Relaxed structures from a DFT study of interstitial Ti in HfZrO4 (P-1)

They can include metastable forms and reference structures, such as a clean host or a free molecule. Learned potentials proposed many of the starting structures, and made any amorphous part.

A periodic cell (Hf12O48TiZr12, charge +4), relaxed in r2SCAN:
73
Lattice="-6.0065 5.1987 -5.2178 -6.0416 -5.2094 -5.2139 -3.3502 0.0228 10.493" pbc="T T T"
O -8.559 -0.838 -7.061
Zr -10.337 0.111 -6.677
Hf -7.447 -2.372 -6.349
O -9.078 1.823 -6.177
Hf -7.016 2.947 -5.979
O -10.918 -1.3 -5.286
O -6.374 -3.932 -5.171
O -11.333 1.279 -5.1
O -6.208 1.315 -5.082
O -8.109 -1.748 -4.427
O -8.073 3.506 -4.395
Hf -4.986 -2.77 -4.297
Hf -9.835 -2.817 -4.106
Hf -9.851 2.44 -4.107
Zr -12.021 -0.205 -3.668
Zr -6.964 -0.199 -3.682
O -8.653 0.913 -3.469
O -5.31 -1.39 -2.741
O -10.44 -1.342 -2.702
O -5.288 3.834 -2.654
O -5.842 -3.855 -2.514
O -5.774 1.332 -2.48
O -10.94 1.39 -2.474
O -2.481 -1.079 -1.865
O -7.617 -0.843 -1.789
O -12.714 -0.806 -1.725
O -7.613 4.339 -1.743
Zr -9.361 0.232 -1.505
Zr -4.253 0.201 -1.496
Zr -14.429 0.282 -1.504
Hf -6.464 -2.373 -1.07
Hf -6.446 2.791 -1.059
O -8.162 -3.446 -0.78
O -3.063 1.715 -0.83
O -8.191 1.772 -0.786
O -9.992 -1.272 -0.105
O -4.873 -1.27 -0.098
O -5.377 1.272 0.131
O -10.52 1.288 0.157
O -7.184 -1.704 0.836
O -7.17 3.471 0.844
O -12.287 -1.762 0.878
Hf -8.88 -2.775 1.091
Hf -8.867 2.465 1.074
Zr -11.078 -0.318 1.48
Zr -6.026 -0.176 1.545
Zr -0.893 -0.156 1.625
O -7.738 -4.29 1.826
O -2.626 0.894 1.832
O -12.924 0.971 1.82
O -7.856 0.886 1.866
O -9.569 -1.293 2.524
O -4.456 -1.333 2.522
Ti -11.988 2.375 2.543
O -9.473 3.913 2.609
O -10.07 -3.799 2.733
O -4.946 1.376 2.739
O -10.31 1.557 2.738
O -6.714 -0.814 3.552
Zr -3.339 0.251 3.73
Zr -8.39 0.23 3.759
Hf -5.543 2.834 4.13
Hf -5.544 -2.398 4.153
O -7.333 -3.354 4.463
O -7.305 1.818 4.467
O -9.194 -1.226 5.126
O -4.043 -1.248 5.176
O -4.441 1.328 5.334
O -8.952 4.061 5.311
O -6.314 -1.808 6.204
Hf -7.925 2.385 6.442
Zr -5.009 -0.07 6.773
O -6.802 0.837 7.076

A periodic cell (Hf12O48TiZr12, charge +2), relaxed in r2SCAN:
73
Lattice="-6.0065 5.1987 -5.2178 -6.0416 -5.2094 -5.2139 -3.3502 0.0228 10.493" pbc="T T T"
O -8.518 -0.819 -6.962
Zr -10.3 0.218 -6.692
Hf -7.394 -2.371 -6.263
Hf -7.372 2.809 -6.285
O -9.086 1.781 -6.061
O -10.944 -1.254 -5.289
O -6.313 -3.892 -5.124
O -11.392 1.289 -5.086
O -6.265 1.311 -5.099
O -8.121 -1.733 -4.367
O -8.042 3.456 -4.405
Hf -9.84 -2.81 -4.109
Hf -4.806 -2.689 -4.106
Hf -9.824 2.419 -4.124
Hf -4.724 2.369 -4.092
Zr -12.047 -0.188 -3.687
Zr -6.962 -0.175 -3.669
O -8.693 0.888 -3.413
O -10.502 -1.359 -2.68
O -5.368 -1.314 -2.681
O -5.303 3.865 -2.684
O -5.843 -3.815 -2.485
O -10.991 1.37 -2.473
O -5.856 1.382 -2.465
O -7.661 -0.836 -1.751
O -2.485 -0.82 -1.767
O -7.607 4.351 -1.756
O -12.734 -0.805 -1.667
Zr -9.396 0.226 -1.483
Zr -4.249 0.241 -1.482
Hf -6.499 -2.362 -1.055
Hf -6.47 2.819 -1.039
O -8.22 -3.432 -0.804
O -8.229 1.776 -0.773
O -3.085 1.794 -0.808
O -10.029 -1.281 -0.051
O -4.902 -1.259 -0.087
Ti -12.966 -0.027 0.071
O -10.593 1.26 0.145
O -5.388 1.298 0.141
O -7.217 -1.747 0.848
O -12.343 -1.757 0.917
O -7.211 3.467 0.889
Hf -8.957 -2.782 1.085
Hf -8.929 2.407 1.109
Zr -6.042 -0.207 1.535
Zr -0.901 -0.184 1.547
Zr -10.989 -0.206 1.716
O -7.833 -4.342 1.786
O -12.951 0.877 1.789
O -7.791 0.865 1.822
O -2.638 0.869 1.796
O -4.434 -1.348 2.516
O -9.612 3.854 2.528
O -9.488 -1.372 2.611
O -10.23 -3.756 2.699
O -4.928 1.347 2.734
O -10.044 1.386 2.794
O -6.722 -0.831 3.491
Zr -8.75 -4.935 3.561
Zr -3.335 0.211 3.725
Zr -8.432 0.26 3.785
Hf -5.569 -2.353 4.153
Hf -5.497 2.729 4.156
O -7.331 -3.463 4.436
O -7.275 1.8 4.459
O -4.036 -1.275 5.143
O -9.153 -1.22 5.205
O -8.96 4.021 5.212
O -4.494 1.277 5.331
O -6.377 -1.752 6.076
Zr -5.223 -0.209 6.74
O -6.939 0.847 7.042

A periodic cell (Hf12O48TiZr12, charge +2, atomic moments summing to 1.7 μB), relaxed in r2SCAN:
73
Lattice="-6.0065 5.1987 -5.2178 -6.0416 -5.2094 -5.2139 -3.3502 0.0228 10.493" pbc="T T T"
O -8.512 -0.846 -6.978
Zr -10.289 0.237 -6.685
Hf -7.415 -2.365 -6.286
Hf -7.388 2.799 -6.298
O -9.092 1.741 -6.001
O -10.944 -1.276 -5.326
O -6.179 -4.023 -5.09
O -6.289 1.231 -5.088
O -11.412 1.274 -5.06
O -8.133 -1.755 -4.373
O -8.092 3.441 -4.399
Hf -9.872 -2.816 -4.091
Hf -4.768 -2.687 -4.093
Hf -4.746 2.271 -4.107
Hf -9.846 2.403 -4.1
Zr -12.049 -0.185 -3.653
Zr -6.994 -0.212 -3.667
O -8.694 0.886 -3.378
O -5.166 4.02 -2.941
O -10.536 -1.347 -2.672
O -5.381 -1.283 -2.681
O -5.823 -3.791 -2.474
O -5.843 1.445 -2.455
O -10.995 1.352 -2.443
O -7.683 -0.857 -1.754
O -2.511 -0.859 -1.778
O -7.562 4.343 -1.763
O -12.848 -0.832 -1.588
Zr -9.399 0.233 -1.46
Zr -4.249 0.223 -1.465
Hf -6.501 -2.366 -1.053
Hf -6.499 2.801 -0.993
O -8.219 -3.446 -0.796
O -3.054 1.743 -0.769
O -8.184 1.752 -0.742
O -10.051 -1.272 -0.055
O -4.91 -1.278 -0.079
O -10.472 1.296 0.182
O -5.384 1.282 0.158
Ti -13.488 -0.182 0.436
O -7.242 -1.722 0.83
O -12.358 -1.764 0.927
O -7.205 3.477 0.907
Hf -8.973 -2.764 1.073
Hf -8.924 2.398 1.139
Zr -0.975 -0.215 1.528
Zr -11.013 -0.173 1.65
Zr -6.041 -0.227 1.561
O -7.799 -4.29 1.787
O -2.658 0.879 1.819
O -7.767 0.878 1.861
O -12.829 0.973 1.887
O -4.442 -1.353 2.53
O -9.633 3.871 2.483
O -9.52 -1.352 2.579
O -10.203 -3.763 2.711
O -10.037 1.38 2.806
O -4.945 1.36 2.763
Zr -8.694 -4.957 3.504
O -6.762 -0.913 3.475
Zr -3.363 0.222 3.744
Zr -8.454 0.215 3.779
Hf -5.596 -2.405 4.194
Hf -5.572 2.799 4.174
O -7.27 1.714 4.508
O -7.268 -3.578 4.56
O -4.034 -1.272 5.133
O -9.098 3.876 5.09
O -9.167 -1.29 5.191
O -4.501 1.291 5.343
O -6.378 -1.71 6.066
Zr -5.208 -0.198 6.73
O -6.927 0.844 7.086

A periodic cell (Hf12O48TiZr12), relaxed in r2SCAN:
73
Lattice="-6.0065 5.1987 -5.2178 -6.0416 -5.2094 -5.2139 -3.3502 0.0228 10.493" pbc="T T T"
O -8.512 -0.837 -6.98
Zr -10.275 0.265 -6.69
Hf -7.393 -2.353 -6.323
Hf -7.366 2.81 -6.311
O -9.074 1.737 -5.969
O -10.937 -1.268 -5.335
O -6.131 -4.024 -5.102
O -6.288 1.218 -5.11
O -11.406 1.286 -5.063
O -8.125 -1.738 -4.391
O -8.102 3.453 -4.404
Hf -9.857 -2.804 -4.103
Hf -9.831 2.409 -4.1
Zr -12.069 -0.179 -3.652
Zr -6.964 -0.21 -3.684
O -8.671 0.897 -3.381
O -5.144 4.021 -2.93
O -10.516 -1.325 -2.692
O -5.376 -1.284 -2.691
O -5.831 -3.791 -2.465
O -10.981 1.367 -2.456
O -5.831 1.458 -2.473
O -7.672 -0.852 -1.768
O -2.528 -0.875 -1.793
O -7.554 4.348 -1.771
O -12.854 -0.843 -1.64
Zr -9.394 0.244 -1.47
Zr -4.236 0.23 -1.494
Hf -6.491 -2.358 -1.067
Hf -6.483 2.815 -1.016
O -8.206 -3.437 -0.802
O -3.04 1.746 -0.781
O -8.158 1.755 -0.757
O -10.021 -1.263 -0.093
O -4.904 -1.27 -0.092
O -5.369 1.292 0.144
O -10.439 1.332 0.157
Ti -13.569 -0.167 0.544
O -7.238 -1.702 0.816
O -7.199 3.485 0.881
O -12.31 -1.836 0.952
Hf -8.986 -2.747 1.085
Hf -8.926 2.407 1.135
Zr -0.928 -0.22 1.507
Zr -11.104 -0.16 1.596
Zr -6.033 -0.214 1.551
O -7.781 -4.257 1.769
O -7.75 0.894 1.837
O -2.635 0.905 1.808
O -12.796 1.089 1.96
O -4.431 -1.332 2.513
O -9.644 3.865 2.468
O -9.504 -1.348 2.569
O -10.232 -3.748 2.698
O -10.02 1.399 2.794
O -4.936 1.387 2.753
Zr -8.671 -4.948 3.533
O -6.751 -0.885 3.451
Zr -8.48 0.218 3.746
Zr -3.347 0.247 3.723
Hf -5.591 -2.389 4.183
Hf -5.583 2.845 4.177
O -7.243 -3.526 4.54
O -7.272 1.722 4.473
O -4.001 -1.249 5.112
O -9.129 3.856 5.083
O -9.164 -1.278 5.17
O -4.483 1.3 5.325
O -6.352 -1.666 6.031
Hf -8.057 2.319 6.342
Hf -8.073 -2.681 6.373
Zr -5.172 -0.176 6.729
O -6.929 0.821 7.067

A periodic cell (Hf12O48TiZr12, atomic moments summing to 1.6 μB), relaxed in r2SCAN:
73
Lattice="-6.0065 5.1987 -5.2178 -6.0416 -5.2094 -5.2139 -3.3502 0.0228 10.493" pbc="T T T"
O -8.514 -0.864 -7.005
Zr -10.259 0.204 -6.713
Hf -7.354 -2.392 -6.286
Hf -7.37 2.816 -6.321
O -9.128 1.782 -6.054
O -10.912 -1.281 -5.308
O -6.398 1.328 -5.192
O -6.295 -3.965 -5.102
O -11.4 1.274 -5.081
O -8.067 -1.748 -4.402
O -8.122 3.473 -4.398
Hf -9.81 -2.797 -4.111
Hf -9.826 2.385 -4.121
Zr -12.047 -0.234 -3.678
Zr -6.864 -0.186 -3.715
O -8.651 0.876 -3.434
O -5.239 -1.33 -2.753
O -10.449 -1.363 -2.704
O -5.355 3.85 -2.692
O -5.854 -3.834 -2.474
O -10.956 1.352 -2.482
O -5.823 1.362 -2.482
O -7.594 -0.864 -1.785
O -2.478 -0.818 -1.763
O -7.639 4.337 -1.764
O -12.752 -0.895 -1.748
Zr -9.348 0.21 -1.519
Zr -4.221 0.239 -1.476
Zr -14.481 0.206 -1.45
Hf -6.453 -2.373 -1.062
Hf -6.461 2.826 -1.061
O -8.16 -3.445 -0.783
O -8.178 1.75 -0.815
O -3.033 1.765 -0.792
O -10.041 -1.276 -0.1
O -4.901 -1.251 -0.085
O -10.504 1.26 0.086
O -5.353 1.291 0.147
O -12.398 -1.754 0.834
O -7.201 3.468 0.821
O -7.202 -1.723 0.859
Hf -8.908 -2.811 1.116
Hf -8.958 2.422 1.071
Zr -11.214 -0.232 1.502
Zr -0.926 -0.226 1.532
Zr -6.025 -0.185 1.56
O -7.768 -4.342 1.827
O -12.966 0.775 1.817
O -7.779 0.901 1.769
O -2.647 0.883 1.822
O -9.635 -1.369 2.489
O -4.477 -1.348 2.538
O -9.453 3.82 2.584
O -10.227 1.439 2.651
O -10.02 -3.821 2.807
O -4.954 1.357 2.77
Zr -8.687 0.248 3.546
O -6.795 -0.846 3.563
Zr -3.348 0.24 3.749
Hf -5.553 -2.422 4.167
Hf -5.562 2.807 4.187
O -7.293 -3.466 4.46
O -7.278 1.652 4.515
O -3.973 -1.288 5.132
O -9.057 -1.293 5.156
O -9.133 3.944 5.184
O -4.397 1.326 5.374
Ti -7.233 -0.183 5.521
O -6.277 -1.868 6.156
Hf -8.122 2.429 6.348
Hf -8.081 -2.89 6.376
Zr -5.001 -0.168 6.862
O -6.79 0.987 7.117

A periodic cell (Hf12O48TiZr12, charge +1, atomic moments summing to 0.8 μB), relaxed in r2SCAN:
73
Lattice="-6.0065 5.1987 -5.2178 -6.0416 -5.2094 -5.2139 -3.3502 0.0228 10.493" pbc="T T T"
O -8.516 -0.829 -6.944
Zr -10.276 0.231 -6.691
Hf -7.386 -2.386 -6.272
Hf -7.36 2.819 -6.279
O -9.074 1.779 -6.028
O -10.947 -1.255 -5.288
O -6.359 -3.885 -5.14
O -11.389 1.293 -5.086
O -6.272 1.294 -5.093
O -8.129 -1.737 -4.364
O -8.046 3.458 -4.397
Hf -9.849 -2.807 -4.108
Hf -4.786 -2.741 -4.127
Hf -9.818 2.416 -4.115
Hf -4.723 2.365 -4.097
Zr -12.063 -0.196 -3.678
Zr -6.955 -0.195 -3.671
O -8.689 0.883 -3.406
O -10.499 -1.342 -2.67
O -5.368 -1.337 -2.683
O -5.291 3.871 -2.694
O -5.845 -3.834 -2.495
O -10.996 1.369 -2.467
O -5.856 1.38 -2.467
O -2.491 -0.827 -1.767
O -7.607 4.355 -1.765
O -12.818 -0.851 -1.726
O -7.658 -0.838 -1.747
Zr -9.398 0.23 -1.478
Zr -4.249 0.234 -1.485
Hf -6.491 -2.364 -1.056
Hf -6.47 2.829 -1.05
O -8.214 -3.43 -0.811
O -8.224 1.777 -0.779
O -3.095 1.792 -0.811
O -4.899 -1.26 -0.087
O -10.007 -1.282 -0.05
Ti -12.974 -0.021 0.11
O -5.394 1.296 0.138
O -10.577 1.279 0.151
O -7.215 -1.742 0.844
O -12.334 -1.787 0.938
O -7.218 3.467 0.865
Hf -8.967 -2.778 1.089
Hf -8.933 2.403 1.109
Zr -6.042 -0.204 1.535
Zr -0.885 -0.181 1.53
Zr -11.01 -0.196 1.721
O -7.825 -4.326 1.766
O -7.79 0.866 1.82
O -2.641 0.873 1.79
O -12.859 0.947 1.871
O -4.436 -1.342 2.516
O -9.627 3.85 2.511
O -9.48 -1.377 2.616
O -10.228 -3.759 2.688
O -4.936 1.37 2.736
O -10.028 1.391 2.809
O -6.721 -0.827 3.483
Zr -8.714 -4.952 3.558
Zr -3.34 0.228 3.716
Zr -8.443 0.25 3.79
Hf -5.572 -2.349 4.157
Hf -5.524 2.776 4.172
O -7.336 -3.444 4.439
O -7.277 1.781 4.471
O -4.03 -1.266 5.134
O -9.156 -1.227 5.207
O -8.99 3.988 5.19
O -4.494 1.28 5.323
O -6.378 -1.729 6.059
Zr -5.214 -0.201 6.74
O -6.944 0.838 7.048

A periodic cell (Hf12O48TiZr12, charge +1, atomic moments summing to 2.5 μB), relaxed in r2SCAN:
73
Lattice="-6.0065 5.1987 -5.2178 -6.0416 -5.2094 -5.2139 -3.3502 0.0228 10.493" pbc="T T T"
O -8.492 -0.787 -6.972
Zr -10.251 0.245 -6.685
Hf -7.414 -2.363 -6.309
Hf -7.364 2.827 -6.289
O -9.077 1.783 -6.013
O -10.932 -1.243 -5.31
O -6.42 -3.864 -5.197
O -11.389 1.298 -5.062
O -6.284 1.265 -5.093
O -8.151 -1.719 -4.394
O -8.059 3.468 -4.401
Hf -9.862 -2.802 -4.114
Hf -4.801 -2.77 -4.136
Hf -4.733 2.279 -4.097
Hf -9.809 2.426 -4.106
Zr -6.968 -0.217 -3.678
Zr -12.046 -0.17 -3.649
O -8.683 0.895 -3.39
O -5.216 3.91 -2.801
O -10.524 -1.339 -2.674
O -5.379 -1.33 -2.687
O -5.83 -3.824 -2.49
O -5.846 1.395 -2.467
O -10.986 1.365 -2.436
O -7.67 -0.858 -1.762
O -2.49 -0.832 -1.784
O -7.58 4.356 -1.79
O -12.834 -0.828 -1.617
Zr -4.249 0.223 -1.483
Zr -9.373 0.254 -1.464
Hf -6.484 -2.363 -1.057
Hf -6.449 2.846 -1.056
O -8.199 -3.447 -0.802
O -8.153 1.78 -0.774
O -3.115 1.808 -0.84
O -10.023 -1.268 -0.069
O -4.897 -1.262 -0.085
O -5.387 1.295 0.143
O -10.431 1.328 0.171
Ti -13.311 -0.208 0.372
O -7.231 -1.715 0.82
O -7.19 3.51 0.866
O -12.322 -1.828 0.956
Hf -8.972 -2.766 1.065
Hf -8.889 2.422 1.118
Zr -6.034 -0.212 1.544
Zr -0.877 -0.164 1.502
Zr -10.976 -0.141 1.66
O -7.796 -4.274 1.806
O -7.761 0.883 1.84
O -2.642 0.897 1.785
O -12.805 0.963 1.89
O -4.438 -1.342 2.519
O -9.615 3.886 2.483
O -9.484 -1.362 2.588
O -10.228 -3.756 2.655
O -4.942 1.371 2.743
O -10.005 1.413 2.81
Zr -8.726 -4.917 3.54
O -6.745 -0.888 3.475
Zr -3.34 0.228 3.703
Zr -8.451 0.231 3.782
Hf -5.592 -2.389 4.194
Hf -5.545 2.798 4.167
O -7.309 -3.565 4.545
O -7.275 1.748 4.486
O -4.036 -1.261 5.119
O -9.065 3.947 5.132
O -9.16 -1.248 5.194
O -4.488 1.285 5.311
O -6.386 -1.741 6.061
Zr -5.21 -0.212 6.71
O -6.949 0.801 7.044

A periodic cell (Hf12O48TiZr12, charge +3, atomic moments summing to 0.9 μB), relaxed in r2SCAN:
73
Lattice="-6.0065 5.1987 -5.2178 -6.0416 -5.2094 -5.2139 -3.3502 0.0228 10.493" pbc="T T T"
O -8.562 -0.839 -7.009
Zr -10.353 0.087 -6.693
Hf -7.437 -2.378 -6.337
O -9.126 1.807 -6.103
Hf -7.06 2.873 -6.074
O -10.934 -1.318 -5.278
O -6.38 -3.973 -5.178
O -11.363 1.257 -5.095
O -6.208 1.272 -5.091
O -8.093 -1.783 -4.393
O -8.056 3.421 -4.378
Hf -9.836 -2.828 -4.095
Hf -9.843 2.407 -4.095
Zr -12.047 -0.228 -3.665
Zr -6.945 -0.221 -3.677
O -8.646 0.856 -3.467
O -5.17 -1.473 -2.694
O -10.445 -1.358 -2.692
O -5.307 3.804 -2.661
O -5.883 -3.891 -2.514
O -5.787 1.304 -2.477
O -10.932 1.368 -2.475
O -7.565 -0.86 -1.785
O -2.447 -0.939 -1.776
O -12.729 -0.824 -1.728
O -7.619 4.323 -1.744
Zr -9.359 0.207 -1.5
Zr -4.25 0.213 -1.473
Zr -14.459 0.251 -1.505
Hf -6.451 -2.41 -1.048
Hf -6.469 2.772 -1.046
O -8.18 -3.44 -0.784
O -8.195 1.743 -0.783
O -3.081 1.747 -0.824
O -10.004 -1.263 -0.084
O -4.874 -1.276 -0.067
O -10.515 1.282 0.125
O -5.384 1.265 0.144
O -7.191 -1.724 0.847
O -12.293 -1.77 0.893
O -7.198 3.448 0.851
Hf -8.907 -2.764 1.105
Hf -8.925 2.431 1.098
Zr -11.13 -0.239 1.522
Zr -6.031 -0.194 1.558
Zr -0.911 -0.217 1.587
O -7.761 -4.307 1.817
O -2.647 0.845 1.805
O -12.943 0.893 1.815
O -7.856 0.87 1.862
O -4.459 -1.351 2.535
O -9.592 -1.294 2.543
Ti -12.236 2.54 2.642
O -9.484 3.902 2.59
O -10.074 -3.796 2.734
O -10.332 1.527 2.723
O -4.946 1.366 2.752
O -6.735 -0.833 3.537
Zr -3.336 0.241 3.732
Zr -8.427 0.213 3.753
Hf -5.543 -2.399 4.157
Hf -5.551 2.832 4.154
O -7.325 -3.39 4.449
O -7.304 1.799 4.457
O -9.179 -1.264 5.153
O -4.026 -1.247 5.166
O -4.447 1.325 5.342
O -8.982 4.007 5.267
Hf -8.297 -2.83 6.191
O -6.283 -1.778 6.164
Hf -7.943 2.381 6.417
Zr -5.026 -0.074 6.768
O -6.817 0.842 7.075

A periodic cell (Hf12O48TiZr12, charge +4), relaxed in r2SCAN:
73
Lattice="-6.0065 5.1987 -5.2178 -6.0416 -5.2094 -5.2139 -3.3502 0.0228 10.493" pbc="T T T"
O -8.507 -0.793 -6.877
Zr -10.559 0.154 -6.891
O -9.087 1.653 -6.058
O -10.906 -1.256 -5.331
Ti -8.159 0.248 -5.335
O -6.253 -3.97 -5.141
O -6.477 1.095 -5.134
O -11.375 1.274 -5.111
O -8.088 -1.525 -4.467
O -8.122 3.416 -4.464
Hf -9.835 -2.785 -4.099
Hf -9.88 2.473 -4.07
Zr -12.044 -0.238 -3.672
O -8.641 0.793 -3.581
Zr -6.543 -0.361 -3.342
O -5.358 3.806 -2.751
O -10.429 -1.353 -2.693
O -5.139 -1.49 -2.56
O -5.939 -3.85 -2.543
O -10.882 1.353 -2.477
O -5.776 1.314 -2.444
O -7.606 -0.931 -1.756
O -2.429 -0.837 -1.769
O -7.607 4.33 -1.799
O -12.728 -0.897 -1.743
Zr -14.436 0.196 -1.489
Zr -9.396 0.17 -1.476
Zr -4.105 0.248 -1.404
Hf -6.467 -2.452 -0.952
Hf -6.492 2.792 -1.041
O -8.174 1.699 -0.829
O -2.967 1.808 -0.781
O -8.188 -3.481 -0.74
O -10.034 -1.284 -0.069
O -4.869 -1.264 -0.032
O -10.48 1.252 0.145
O -5.305 1.31 0.146
O -7.182 3.435 0.825
O -12.312 -1.784 0.945
O -7.205 -1.747 0.877
Hf -8.931 -2.829 1.133
Hf -8.913 2.386 1.106
Zr -11.12 -0.19 1.549
Zr -6.007 -0.187 1.549
Zr -0.98 -0.248 1.467
O -7.736 -4.334 1.837
O -12.922 0.789 1.845
O -7.765 0.854 1.825
O -2.631 0.912 1.783
O -4.425 -1.334 2.546
O -9.519 3.855 2.517
O -9.604 -1.362 2.58
O -10.044 -3.869 2.748
O -10.078 1.362 2.782
O -4.931 1.375 2.757
O -6.704 -0.862 3.483
Zr -8.407 0.171 3.712
Zr -3.337 0.229 3.742
Hf -10.604 2.932 4.105
Hf -10.58 -2.486 4.187
Hf -5.538 -2.393 4.175
Hf -5.552 2.787 4.18
O -7.259 -3.473 4.451
O -7.357 1.756 4.491
O -3.974 -1.283 5.137
O -9.108 3.875 5.148
O -9.066 -1.307 5.236
O -4.481 1.279 5.364
O -6.265 -1.788 6.097
Hf -7.971 -2.855 6.317
Hf -7.949 2.411 6.361
Zr -5.117 -0.209 6.74
O -6.903 0.819 7.077

A periodic cell (Hf12O48TiZr12, charge +3, atomic moments summing to 0.9 μB), relaxed in r2SCAN:
73
Lattice="-6.0065 5.1987 -5.2178 -6.0416 -5.2094 -5.2139 -3.3502 0.0228 10.493" pbc="T T T"
O -8.548 -0.839 -7.025
Zr -10.325 0.12 -6.696
Hf -7.424 -2.371 -6.337
O -9.085 1.827 -6.127
Hf -7.065 2.883 -6.038
O -10.921 -1.296 -5.287
O -6.357 -3.942 -5.169
O -11.344 1.277 -5.104
O -6.2 1.288 -5.079
O -8.094 -1.758 -4.406
O -8.049 3.457 -4.364
Hf -9.831 -2.811 -4.103
Hf -9.838 2.426 -4.102
Zr -12.035 -0.208 -3.674
Zr -6.939 -0.212 -3.678
O -8.65 0.883 -3.467
O -5.264 -1.405 -2.727
O -10.446 -1.339 -2.699
O -5.289 3.835 -2.666
O -5.845 -3.858 -2.518
O -5.782 1.338 -2.477
O -10.941 1.39 -2.479
O -2.475 -0.96 -1.8
O -7.595 -0.841 -1.78
O -12.734 -0.819 -1.739
O -7.601 4.353 -1.742
Zr -9.359 0.232 -1.506
Zr -4.245 0.224 -1.486
Zr -14.453 0.267 -1.505
Hf -6.451 -2.379 -1.065
Hf -6.452 2.797 -1.057
O -8.167 -3.429 -0.79
O -3.066 1.745 -0.823
O -8.191 1.771 -0.793
O -4.868 -1.264 -0.087
O -9.998 -1.249 -0.094
O -10.517 1.307 0.14
O -5.375 1.283 0.139
O -7.179 -1.713 0.839
O -7.184 3.467 0.845
O -12.288 -1.761 0.88
Hf -8.891 -2.76 1.095
Hf -8.896 2.443 1.087
Zr -11.106 -0.26 1.512
Zr -6.021 -0.179 1.55
Zr -0.891 -0.179 1.595
O -7.76 -4.302 1.812
O -12.91 0.917 1.82
O -7.83 0.884 1.848
O -2.63 0.875 1.81
O -9.572 -1.305 2.531
O -4.446 -1.335 2.525
Ti -12.054 2.492 2.594
O -9.524 3.886 2.582
O -10.071 -3.798 2.737
O -4.936 1.379 2.746
O -10.263 1.474 2.738
O -6.731 -0.821 3.524
Zr -8.429 0.236 3.743
Zr -3.328 0.256 3.728
Hf -5.548 2.843 4.143
Hf -5.545 -2.378 4.15
O -7.32 -3.383 4.448
O -7.301 1.809 4.454
O -9.173 -1.246 5.138
O -4.027 -1.232 5.161
O -4.439 1.342 5.336
O -8.977 4.032 5.268
Hf -8.273 -2.786 6.206
O -6.309 -1.75 6.161
Hf -7.937 2.398 6.421
Zr -5.027 -0.053 6.762
O -6.812 0.863 7.075

A periodic cell (Hf12O48TiZr12, charge +3, atomic moments summing to 0.9 μB), relaxed in r2SCAN:
73
Lattice="-6.0065 5.1987 -5.2178 -6.0416 -5.2094 -5.2139 -3.3502 0.0228 10.493" pbc="T T T"
O -8.582 -0.889 -7.005
Zr -10.34 0.057 -6.673
Hf -7.444 -2.405 -6.346
Hf -7.131 2.77 -6.168
O -9.043 1.725 -6.054
O -10.964 -1.347 -5.26
O -6.396 -4.028 -5.184
O -11.366 1.232 -5.076
O -6.228 1.253 -5.057
O -8.11 -1.779 -4.386
O -8.075 3.42 -4.384
Hf -9.849 -2.828 -4.057
Hf -9.843 2.374 -4.077
Zr -12.071 -0.244 -3.652
Zr -6.97 -0.232 -3.677
O -8.667 0.852 -3.421
O -10.466 -1.364 -2.668
O -5.248 -1.337 -2.731
O -5.327 3.855 -2.676
O -5.737 -3.761 -2.483
O -5.842 1.367 -2.451
Ti -3.637 -2.442 -2.369
O -10.958 1.35 -2.445
O -2.536 -0.983 -1.779
O -7.609 -0.87 -1.764
O -12.784 -0.887 -1.748
O -7.629 4.337 -1.741
Zr -14.518 0.173 -1.526
Zr -9.39 0.193 -1.464
Zr -4.32 0.328 -1.447
Hf -6.551 -2.413 -1.005
Hf -6.525 2.794 -1.018
O -8.226 -3.468 -0.759
O -8.223 1.729 -0.754
O -3.089 1.746 -0.773
O -4.85 -1.343 -0.163
O -10.029 -1.282 -0.06
O -5.401 1.249 0.175
O -10.53 1.276 0.174
O -7.204 -1.767 0.877
O -12.35 -1.706 0.885
O -7.245 3.45 0.862
Hf -8.969 -2.809 1.141
Hf -8.944 2.375 1.148
Zr -0.948 -0.256 1.557
Zr -11.154 -0.205 1.576
Zr -6.042 -0.228 1.583
O -7.803 -4.349 1.816
O -2.633 0.863 1.842
O -7.77 0.853 1.857
O -12.859 1.017 1.935
O -4.447 -1.373 2.53
O -9.61 -1.347 2.546
O -9.575 3.855 2.591
O -10.122 -3.85 2.747
O -4.945 1.348 2.776
O -10.065 1.38 2.815
O -6.733 -0.881 3.54
Zr -8.45 0.22 3.757
Zr -3.378 0.216 3.756
Hf -5.558 -2.426 4.18
Hf -5.569 2.823 4.185
O -7.323 -3.478 4.412
O -7.294 1.753 4.499
O -9.21 -1.281 5.119
O -4.072 -1.282 5.182
O -9.056 3.934 5.222
O -4.493 1.286 5.373
Hf -8.273 -2.841 6.062
O -6.394 -1.801 6.239
Hf -7.984 2.402 6.406
Zr -5.12 -0.166 6.773
O -6.842 0.899 7.135
